Relaxed structures: P63/mmc Zr2InN(0001) on F-43m BN(110)

8 cells of Zr2InN(0001) on 8 of BN(110), with [1-540] along [3-3-2]; the film is strained by +2.1% and −3.4% in the plane and +0.5% along its normal. The learned potential PET-MAD placed the film on the substrate, for up to three pairs of terminations. DFT then relaxed up to 6 Å on each side of the interface, with the rest of the substrate held and the rest of the film rigid, and the same atoms of each slab alone.

The strained slab of P63/mmc Zr2InN(0001) alone (16 In, 16 N and 32 Zr atoms), relaxed in r2SCAN+rVV10:
64
Lattice="-7.6592 -3.6106 0 5.1061 -7.2211 0 0 0 25.6" pbc="T T F"
Zr -0.819 -9.786 6.586
Zr 1.415 -7.529 6.586
Zr -1.776 -6.627 6.586
Zr -4.968 -5.724 6.586
Zr 3.649 -5.273 6.586
Zr 0.458 -4.37 6.586
Zr -2.734 -3.467 6.586
Zr -0.5 -1.211 6.586
N -2.615 -10.233 7.837
N -0.381 -7.976 7.837
N -3.572 -7.073 7.837
N 1.853 -5.719 7.837
N -1.338 -4.817 7.837
N -4.53 -3.914 7.837
N 0.895 -2.56 7.837
N -2.296 -1.657 7.837
Zr -2.193 -8.415 9.057
Zr 3.233 -7.061 9.057
Zr 0.041 -6.159 9.057
Zr -3.15 -5.256 9.057
Zr -6.341 -4.353 9.057
Zr 2.275 -3.902 9.057
Zr -0.916 -2.999 9.057
Zr -4.107 -2.097 9.057
In -0.835 -9.75 11.543
In 1.399 -7.493 11.543
In -1.792 -6.591 11.543
In -4.983 -5.688 11.543
In 3.633 -5.237 11.543
In 0.442 -4.334 11.543
In -2.749 -3.431 11.543
In -0.515 -1.175 11.543
Zr -2.19 -8.429 14.021
Zr 3.235 -7.075 14.021
Zr 0.044 -6.173 14.021
Zr -3.147 -5.27 14.021
Zr -6.339 -4.367 14.021
Zr 2.278 -3.916 14.021
Zr -0.913 -3.014 14.021
Zr -4.105 -2.111 14.021
N -2.616 -10.234 15.298
N -0.382 -7.977 15.298
N -3.574 -7.075 15.298
N 1.852 -5.721 15.298
N -1.34 -4.818 15.298
N -4.531 -3.915 15.298
N 0.894 -2.562 15.298
N -2.297 -1.659 15.298
Zr -0.806 -9.784 16.53
Zr 1.428 -7.528 16.53
Zr -1.763 -6.625 16.53
Zr -4.955 -5.722 16.53
Zr 3.662 -5.271 16.53
Zr 0.471 -4.368 16.53
Zr -2.721 -3.466 16.53
Zr -0.487 -1.209 16.53
In -2.172 -8.453 19.039
In 3.253 -7.099 19.039
In 0.062 -6.196 19.039
In -3.13 -5.293 19.039
In -6.321 -4.391 19.039
In 2.295 -3.939 19.039
In -0.896 -3.037 19.039
In -4.087 -2.134 19.039
